Relaxed surfaces of Hf2V2C3 (R-3m)

Miller indices refer to the conventional cell with roughly a = 3.2 Å, c = 28.3 Å. A slab's termination, or an adsorbate's site, needn't be the most stable one. Unless it was free, the lattice is the bulk crystal's, which may come from another functional.

A (10-17) slab (15 C, 10 Hf and 10 V atoms), relaxed in r2SCAN:
35
Lattice="3.1314 0 0 -1.5657 11.6852 0 0 0 24.5668" pbc="T T F"
C 1.565 2.838 7.544
Hf 0 1.234 7.688
Hf 0 4.459 7.702
C 1.565 6.265 7.748
C 0 11.189 7.748
V 1.565 10.011 7.99
V 0 7.518 8.123
C 0 1.054 9.948
Hf 1.565 2.725 9.92
C 0 4.342 9.907
V -0.001 11.422 9.906
Hf 1.566 5.928 10.06
C 0 7.667 10.068
V 1.566 9.034 10.293
V -0.001 1.165 12.06
C 1.566 2.491 12.206
Hf 0 4.189 12.211
C 1.566 5.811 12.283
Hf 0 7.433 12.356
C 1.566 9.132 12.361
V 0.001 10.458 12.507
V 1.565 2.588 14.274
C 0 3.956 14.499
Hf 1.566 5.695 14.507
Hf 1.566 8.898 14.647
C 0 10.569 14.619
V 0.001 0.2 14.661
C 0 7.28 14.66
V 0 4.105 16.444
V 1.566 1.611 16.577
C 0 0.433 16.819
C 1.566 5.358 16.818
Hf 0 7.164 16.865
Hf 0 10.388 16.879
C 1.566 8.784 17.022

A (1 0 -1 10) slab (18 C, 12 Hf and 12 V atoms), relaxed in r2SCAN:
42
Lattice="3.1314 0 0 0 13.3498 0 0 0 26.1288" pbc="T T F"
C 1.566 1.515 7.507
V 0 2.748 7.662
Hf 0 13.026 7.787
C 1.566 11.427 7.901
Hf 0 9.859 8.331
C 1.566 8.171 8.675
V 0 7.005 9.061
C 0 3.337 9.497
V 1.566 4.741 9.63
Hf 1.566 1.572 9.842
C 0 13.33 9.966
Hf 1.566 11.73 10.26
C 0 10.082 10.576
V 1.566 8.776 10.754
C 1.566 5.136 11.56
V 0 6.515 11.561
Hf 0 3.44 11.856
C 1.566 1.836 12.044
Hf 0 0.221 12.255
V 0 10.564 12.629
C 1.566 11.9 12.553
V 1.566 8.295 13.499
C 0 6.958 13.576
Hf 1.566 5.288 13.874
C 0 3.673 14.085
Hf 1.566 2.069 14.272
C 0 0.373 14.568
V 1.566 12.344 14.568
V 0 10.082 15.375
C 1.566 8.776 15.553
Hf 0 7.129 15.869
C 1.566 5.528 16.163
Hf 0 3.936 16.286
V 0 0.768 16.499
C 1.566 2.172 16.632
V 1.566 11.854 17.067
C 0 10.687 17.454
Hf 1.566 9 17.798
C 0 7.432 18.227
Hf 1.566 5.833 18.342
V 1.566 2.761 18.467
C 0 3.994 18.622

A (0001) slab (6 C, 4 Hf and 4 V atoms), relaxed in r2SCAN:
14
Lattice="3.1314 0 0 -1.5657 2.7119 0 0 0 32.4176" pbc="T T F"
V 0 0 7.569
C 0 1.808 8.439
Hf 1.566 0.904 9.983
C 0 0 11.296
Hf 0 1.808 12.628
C 1.566 0.904 14.107
V 0 0 15.085
V 0 1.808 17.332
C 1.566 0.904 18.311
Hf 0 0 19.789
C 0 1.808 21.122
Hf 1.566 0.904 22.434
C 0 0 23.979
V 0 1.808 24.849

A (1 0 -1 22) slab (27 C, 18 Hf and 18 V atoms), relaxed in r2SCAN:
63
Lattice="3.1314 0 0 0 22.181 0 0 0 29.0149" pbc="T T F"
V 0 1.533 7.644
C 1.566 0.351 7.93
V 1.566 4.09 8.781
Hf 0 20.956 8.874
C 0 2.871 9.097
C 1.566 19.526 9.568
V 0 6.523 9.98
Hf 1.566 1.31 10.077
C 1.566 5.318 10.341
Hf 0 18.225 10.539
C 0 22.062 10.792
V 1.566 8.972 11.196
Hf 0 3.799 11.304
C 1.566 16.789 11.471
C 0 7.773 11.558
Hf 1.566 20.688 11.641
C 1.566 2.385 12.044
V 0 15.862 12.261
V 0 11.475 12.431
Hf 1.566 6.255 12.526
C 0 19.265 12.532
Hf 0 0.965 12.81
C 1.566 10.251 12.766
V 1.566 18.125 13.192
C 0 4.837 13.284
V 1.566 13.939 13.645
Hf 0 8.712 13.747
C 1.566 21.712 13.709
Hf 1.566 3.419 14.037
C 0 12.659 14.038
V 0 20.468 14.256
C 1.566 7.294 14.507
V 0 16.302 14.759
C 0 1.93 14.977
Hf 1.566 11.17 14.978
Hf 0 5.877 15.267
C 1.566 15.058 15.306
V 1.566 0.65 15.37
C 0 9.751 15.731
V 1.566 18.644 15.823
C 1.566 4.338 16.249
Hf 0 13.623 16.205
Hf 1.566 8.334 16.489
C 0 17.504 16.483
V 0 3.113 16.584
V 0 20.907 16.754
C 1.566 12.204 16.971
Hf 1.566 16.081 17.374
C 0 6.815 17.456
C 1.566 19.981 17.544
Hf 0 10.79 17.711
V 1.566 5.617 17.819
C 0 14.707 18.223
Hf 0 18.544 18.476
C 1.566 9.271 18.673
Hf 1.566 13.278 18.937
V 0 8.065 19.035
C 1.566 17.243 19.447
C 0 11.717 19.918
Hf 0 15.813 20.14
V 1.566 10.499 20.233
C 1.566 14.238 21.085
V 0 13.055 21.371

A (1 0 -1 13) slab (18 C, 12 Hf and 12 V atoms), relaxed in r2SCAN:
42
Lattice="3.1314 0 0 -1.5657 15.3166 0 0 0 26.0442" pbc="T T F"
C 1.566 1.114 7.646
V 0 2.335 7.651
Hf 1.566 14.665 8.179
C 0 13.103 8.505
Hf 1.566 11.601 9.133
C 0 3.294 9.391
V 1.566 4.572 9.376
C 0 9.975 9.691
Hf 1.566 1.525 9.957
V 1.566 8.879 10.233
C 1.566 15.273 10.301
Hf 0 13.727 10.795
V 0 6.669 11.118
C 1.566 5.321 11.2
C 1.566 12.124 11.316
Hf 0 3.644 11.746
V 0 10.853 11.684
C 1.566 2.082 12.121
Hf 0 0.509 12.52
V 1.566 8.691 12.766
C 0 7.346 13
C 0 14.213 13.044
V 1.566 12.868 13.279
Hf 1.566 5.733 13.524
C 0 4.16 13.923
Hf 1.566 2.598 14.298
V 0 10.706 14.36
C 1.566 9.434 14.728
C 0 0.921 14.845
V 0 14.889 14.926
Hf 0 7.831 15.25
C 1.566 6.286 15.743
V 1.566 12.679 15.811
Hf 0 4.717 16.087
C 0 11.584 16.353
V 0 1.67 16.668
C 1.566 2.948 16.653
Hf 1.566 9.957 16.911
C 0 8.456 17.539
Hf 1.566 6.894 17.865
V 1.566 3.907 18.394
C 0 5.127 18.398

A (1 0 -1 16) slab (21 C, 14 Hf and 14 V atoms), relaxed in r2SCAN:
49
Lattice="3.1314 0 0 0 17.484 0 0 0 27.3767" pbc="T T F"
V 0 2.009 7.646
C 1.566 0.797 7.762
Hf 0 16.584 8.475
C 1.566 15.069 8.961
V 1.566 4.38 9.125
C 0 3.13 9.275
Hf 0 13.641 9.74
Hf 1.566 1.445 10.023
C 1.566 12.085 10.46
C 0 17.41 10.527
V 0 6.672 10.669
C 1.566 5.408 10.84
V 0 11.054 11.113
Hf 1.566 15.928 11.176
Hf 0 3.746 11.58
C 0 14.39 11.859
C 1.566 2.235 12.115
V 1.566 8.939 12.209
C 0 7.613 12.425
V 1.566 13.166 12.354
Hf 0 0.716 12.676
Hf 1.566 6.005 13.144
C 1.566 16.648 13.366
V 0 11.12 13.644
C 0 4.487 13.688
V 0 15.337 13.733
C 1.566 9.809 14.011
Hf 1.566 2.968 14.233
Hf 0 8.257 14.7
C 0 1.36 14.952
V 1.566 13.291 15.023
V 1.566 0.034 15.168
C 1.566 6.739 15.261
C 0 12.068 15.518
Hf 0 5.227 15.797
Hf 1.566 10.53 16.201
V 0 15.403 16.264
C 1.566 3.566 16.536
V 0 2.302 16.708
C 0 9.047 16.849
C 1.566 14.373 16.917
Hf 1.566 7.528 17.354
Hf 0 12.816 17.637
C 0 5.843 18.102
V 1.566 4.594 18.251
C 1.566 11.389 18.416
Hf 0 9.873 18.901
C 1.566 8.176 19.615
V 0 6.964 19.73

A (1 0 -1 19) slab (24 C, 16 Hf and 16 V atoms), relaxed in r2SCAN:
56
Lattice="3.1314 0 0 -1.5657 19.7861 0 0 0 28.324" pbc="T T F"
V 0 1.746 7.643
C 1.566 0.548 7.854
Hf 1.566 18.703 8.701
V 1.566 4.231 8.937
C 0 2.995 9.173
C 0 17.232 9.305
Hf 1.566 1.374 10.057
Hf 1.566 15.872 10.194
V 0 6.589 10.281
C 1.566 5.365 10.571
C 1.566 19.689 10.682
C 0 14.378 11.033
Hf 0 3.787 11.434
Hf 0 18.263 11.446
V 1.566 9.007 11.664
V 1.566 13.404 11.764
C 0 7.763 11.927
C 1.566 2.326 12.085
C 1.566 16.786 12.247
Hf 0 0.861 12.763
Hf 1.566 6.167 12.804
V 0 15.606 12.836
V 0 11.385 13.025
C 1.566 10.083 13.34
C 0 4.701 13.471
C 0 19.156 13.573
V 1.566 17.88 14.042
Hf 1.566 3.234 14.137
Hf 0 8.536 14.187
V 1.566 13.676 14.282
C 0 12.4 14.751
C 1.566 7.069 14.853
C 0 1.687 14.984
V 1.566 0.385 15.298
Hf 0 5.603 15.52
V 0 15.95 15.488
Hf 1.566 10.909 15.561
C 1.566 14.77 16.077
C 0 9.444 16.239
C 1.566 4.007 16.397
V 1.566 18.152 16.559
V 0 2.763 16.66
Hf 1.566 7.983 16.89
Hf 0 13.293 16.878
C 0 17.178 17.291
C 1.566 11.867 17.642
C 0 6.405 17.753
V 1.566 5.181 18.043
Hf 1.566 15.684 18.13
Hf 0 10.396 18.267
C 0 14.324 19.019
C 1.566 8.775 19.151
V 0 7.539 19.387
Hf 1.566 12.854 19.623
C 0 11.222 20.469
V 1.566 10.024 20.681
